Relaxed structures from a DFT study of these cases:
- As in place of one Al atom in the top plane of the Al/Ir-terminated IrAl(110) surface
- As in place of one Al atom 2.2 Å below the Al/Ir-terminated IrAl(110) surface
- As in place of one Al atom 4.4 Å below the Al/Ir-terminated IrAl(110) surface

They can include metastable forms, forms that only their symmetry keeps from distorting, and reference structures, such as a clean host or a free molecule. Many lattices were held, and may come from another functional. Learned potentials proposed many of the starting structures, and made any amorphous part.

A slab (23 Al, 1 As and 24 Ir atoms), relaxed in rev-vdW-DF2 with the first 16 atoms held:
48
Lattice="7.3646 0 0 -2.4549 6.9434 0 0 0 24.1" pbc="T T F"
Al 3.682 0 5.5
Ir 6.137 0.868 5.5
Al 1.227 1.736 5.5
Ir 3.682 2.604 5.5
Al -1.227 3.472 5.5
Ir 1.227 4.34 5.5
Al 3.682 5.207 5.5
Ir -1.227 6.075 5.5
Al 0 0 7.626
Ir 2.455 0.868 7.626
Al 4.91 1.736 7.626
Ir 0 2.604 7.626
Al 2.455 3.472 7.626
Ir 4.91 4.34 7.626
Al 0 5.207 7.626
Ir 2.455 6.075 7.626
Al 3.683 0 9.736
Al 1.227 1.735 9.738
Al -1.227 3.472 9.736
Al 3.683 5.208 9.737
Ir 6.135 0.87 9.753
Ir 3.681 2.604 9.758
Ir 1.228 4.339 9.758
Ir -1.225 6.074 9.753
Ir 2.45 0.857 11.86
Al 4.905 1.738 11.902
Ir -0.009 2.595 11.86
Al 2.454 3.471 11.889
Ir 4.917 4.346 11.86
Al 0.004 5.203 11.902
Ir 2.458 6.084 11.86
Al 4.909 6.943 11.881
Ir 3.691 2.596 13.937
Ir 1.217 4.345 13.937
Ir 6.147 0.859 13.972
Al 1.237 1.75 14.001
Al 3.671 5.191 14.001
Ir -1.239 6.081 13.972
Al 6.136 3.47 14.067
Al 1.226 6.942 14.067
Ir 2.435 0.956 16.04
Ir 0.089 2.615 16.04
Ir 4.817 4.325 16.041
Ir 2.472 5.983 16.04
Al 4.984 1.68 16.22
Al -0.078 5.259 16.22
Al 4.908 6.941 16.243
As 2.454 3.47 16.772

A slab (23 Al, 1 As and 24 Ir atoms), relaxed in rev-vdW-DF2 with the first 16 atoms held:
48
Lattice="7.3646 0 0 -2.4549 6.9434 0 0 0 24.1" pbc="T T F"
Al 3.682 0 5.5
Ir 6.137 0.868 5.5
Al 1.227 1.736 5.5
Ir 3.682 2.604 5.5
Al -1.227 3.472 5.5
Ir 1.227 4.34 5.5
Al 3.682 5.207 5.5
Ir -1.227 6.075 5.5
Al 0 0 7.626
Ir 2.455 0.868 7.626
Al 4.91 1.736 7.626
Ir 0 2.604 7.626
Al 2.455 3.472 7.626
Ir 4.91 4.34 7.626
Al 0 5.207 7.626
Ir 2.455 6.075 7.626
Al 3.682 -0.001 9.735
Al 1.225 1.737 9.742
Al -1.228 3.471 9.733
Al 3.685 5.205 9.742
Ir 6.137 0.862 9.753
Ir 3.677 2.601 9.753
Ir 1.233 4.342 9.753
Ir -1.227 6.081 9.753
Ir 0.002 2.603 11.849
Ir 4.909 4.34 11.849
Al 0.001 0 11.892
Ir 2.456 0.867 11.876
Al 4.899 1.72 11.863
Al 2.455 3.471 11.893
Al 0.012 5.223 11.863
Ir 2.455 6.075 11.876
Ir 6.147 0.894 13.941
Ir 3.705 2.621 13.941
Ir 1.206 4.322 13.941
Ir -1.235 6.048 13.941
Al 3.683 0 14.075
Al 1.278 1.701 14.065
Al 3.634 5.242 14.065
As -1.226 3.471 14.176
Ir 2.465 0.861 16.075
Ir 0.023 2.588 16.073
Ir 4.889 4.355 16.074
Ir 2.447 6.082 16.075
Al 0.001 0 16.343
Al 2.456 3.471 16.343
Al 4.889 1.704 16.447
Al 0.023 5.239 16.446

A slab (23 Al, 1 As and 24 Ir atoms), relaxed in rev-vdW-DF2 with the first 16 atoms held:
48
Lattice="7.3646 0 0 -2.4549 6.9434 0 0 0 24.1" pbc="T T F"
Al 3.682 0 5.5
Ir 6.137 0.868 5.5
Al 1.227 1.736 5.5
Ir 3.682 2.604 5.5
Al -1.227 3.472 5.5
Ir 1.227 4.34 5.5
Al 3.682 5.207 5.5
Ir -1.227 6.075 5.5
Al 0 0 7.626
Ir 2.455 0.868 7.626
Al 4.91 1.736 7.626
Ir 0 2.604 7.626
Al 2.455 3.472 7.626
Ir 4.91 4.34 7.626
Al 0 5.207 7.626
Ir 2.455 6.075 7.626
Al 1.243 1.757 9.715
Al 6.136 3.47 9.737
Al 3.666 5.184 9.715
Al 1.227 6.942 9.737
Ir 6.137 0.867 9.767
Ir 3.684 2.601 9.766
Ir 1.225 4.34 9.766
Ir -1.228 6.074 9.767
Ir 2.455 0.866 11.872
Al 4.874 1.758 11.911
Ir 0 2.602 11.872
Al 2.455 3.469 11.921
Ir 4.909 4.336 11.872
Al 0.035 5.18 11.911
Ir 2.454 6.072 11.872
As 4.91 6.941 11.942
Ir 6.138 0.864 13.955
Ir 3.687 2.598 13.98
Ir 1.223 4.34 13.98
Ir -1.228 6.072 13.956
Al 1.248 1.763 14.117
Al 6.137 3.469 14.089
Al 3.662 5.175 14.118
Al 1.227 6.941 14.089
Ir 2.454 0.861 16.081
Ir -0.004 2.598 16.081
Ir 4.917 4.341 16.081
Ir 2.457 6.08 16.082
Al 4.904 1.739 16.35
Al 0.008 5.201 16.349
Al 2.455 3.47 16.36
Al -2.454 6.941 16.358
